Relaxed crystal structures

Pd(AsF6)2 (P-1), relaxed in r2SCAN+rVV10:
{"group": "P-1", "cell": {"a": 4.863, "b": 5.332, "c": 8.385, "alpha": 105.23, "beta": 90.36, "gamma": 117.65}, "sites": [["Pd", "1a", 0, 0, 0], ["As", "2i", 0.2461, 0.487, 0.7352], ["F", "2i", -0.0205, 0.2812, 0.8583], ["F", "2i", 0.0201, 0.732, 0.4386], ["F", "2i", 0.0623, 0.716, 0.7803], ["F", "2i", 0.4203, 0.2711, 0.721], ["F", "2i", 0.4872, 0.2767, 0.357], ["F", "2i", 0.5082, 0.2775, 0.0643]]}

NaPdF6 (R-3), relaxed in r2SCAN+rVV10:
{"group": "R-3", "cell": {"a": 5.026, "c": 14.235}, "sites": [["Pd", "3a", 0, 0, 0], ["Na", "3b", 0, 0, 0.5], ["F", "18f", 0.318, 0.2886, 0.0763]]}

PdSb2F12 (R-3), relaxed in r2SCAN+rVV10:
{"group": "R-3", "cell": {"a": 5.002, "c": 27.664}, "sites": [["Pd", "3a", 0, 0, 0], ["Sb", "6c", 0, 0, 0.2431], ["F", "18f", 0.3707, 0.0303, 0.0447], ["F", "18f", 0.9873, 0.6574, 0.1233]]}

SbF5 (P63/mmc), relaxed in r2SCAN+rVV10:
{"group": "P6_3/mmc", "cell": {"a": 5.803, "c": 6.442}, "sites": [["Sb", "2c", "1/3", "2/3", 0.25], ["F", "4f", "1/3", "2/3", 0.5418], ["F", "6h", 0.15, 0.3, 0.25]]}

PdGeF6 (R-3), relaxed in r2SCAN+rVV10:
{"group": "R-3", "cell": {"a": 4.928, "c": 13.742}, "sites": [["Ge", "3a", 0, 0, 0], ["Pd", "3b", 0, 0, 0.5], ["F", "18f", 0.3044, 0.2925, 0.0756]]}

PdSnF8 (Imm2), relaxed in r2SCAN+rVV10:
{"group": "Imm2", "cell": {"a": 6.433, "b": 6.924, "c": 5.619}, "sites": [["Pd", "2a", 0, 0, 0], ["Sn", "2b", 0, 0.5, 0.1976], ["F", "4d", 0, 0.21, 0.244], ["F", "4d", 0, 0.2011, 0.7831], ["F", "4c", 0.3025, 0, -0.0056], ["F", "4c", 0.2655, 0, 0.4972]]}

PdTiF8 (C2), relaxed in r2SCAN+rVV10:
{"group": "I2", "cell": {"a": 6.73, "b": 5.61, "c": 6.4, "beta": 87.8}, "sites": [["Pd", "2a", 0, 0, 0], ["Ti", "2b", 0.5, 0.2093, 0], ["F", "4c", 0.2162, 0.2451, -0.0215], ["F", "4c", 0.1999, 0.7742, -0.0225], ["F", "4c", 0.0163, -0.0039, 0.3007], ["F", "4c", 0.0263, 0.5142, 0.2911]]}
